Relaxed structures from a DFT study of one Cr atom on free-standing monolayer h-BN with a divacancy

They can include metastable forms and reference structures, such as a clean host or a free molecule. Learned potentials proposed many of the starting structures, and made any amorphous part.

A slab (B35CrN35, net moment 2 μB), relaxed in r2SCAN+rVV10:
71
Lattice="14.9964 0 0 -7.4982 12.9873 0 0 0 14" pbc="T T F"
B 6.875 0.359 6.519
N 6.87 1.802 6.542
B 1.877 4.69 6.549
N -3.126 6.136 6.515
N -0.623 6.134 6.496
N 1.88 6.131 6.493
N 4.378 6.13 6.533
N 9.372 6.135 6.543
B -1.873 6.851 6.487
B 0.627 6.851 6.475
B 3.127 6.851 6.503
B 10.623 6.852 6.519
N -4.371 8.298 6.511
N -1.871 8.295 6.462
N 0.628 8.294 6.452
N 3.127 8.292 6.493
B -3.117 9.01 6.489
B -0.62 9.015 6.454
B 1.878 9.017 6.475
B 4.374 9.015 6.549
N -3.114 10.455 6.504
N -0.622 10.459 6.462
N 1.874 10.459 6.496
B -1.865 11.18 6.488
B 0.628 11.182 6.487
N -1.874 12.622 6.51
N 0.62 12.625 6.515
B 4.381 0.356 6.561
B 9.368 0.36 6.579
N 4.369 1.794 6.581
N 9.368 1.804 6.602
B 3.115 2.504 6.623
B 5.622 2.522 6.557
B 8.123 2.524 6.566
N -1.882 3.981 6.634
N 0.633 3.98 6.595
N 3.121 3.951 6.579
N 5.622 3.964 6.56
N 8.12 3.969 6.566
N 10.619 3.97 6.602
B -0.628 4.691 6.576
B 4.372 4.682 6.555
B 6.873 4.689 6.559
B 9.373 4.688 6.567
B 11.869 4.692 6.58
N 6.875 6.135 6.56
B 5.628 6.859 6.555
B 8.124 6.855 6.558
N 5.636 8.307 6.579
N 8.128 8.305 6.581
B 6.887 9.036 6.624
B 9.379 9.014 6.561
N 4.366 10.448 6.595
N -5.608 10.465 6.608
B -4.349 11.168 6.574
B 3.121 11.184 6.575
N -4.369 12.61 6.608
N 3.108 12.625 6.633
B 1.892 0.305 6.748
N 1.856 1.757 6.714
B 10.625 2.523 6.659
N 6.904 10.5 6.714
B 8.179 11.195 6.748
B 11.861 0.355 6.801
N 11.864 1.807 6.781
B 0.604 2.547 6.755
B 13.121 2.536 6.801
B 5.593 11.189 6.755
N -0.623 1.894 6.966
N 5.546 12.578 6.965
Cr 14.746 0.143 7.548
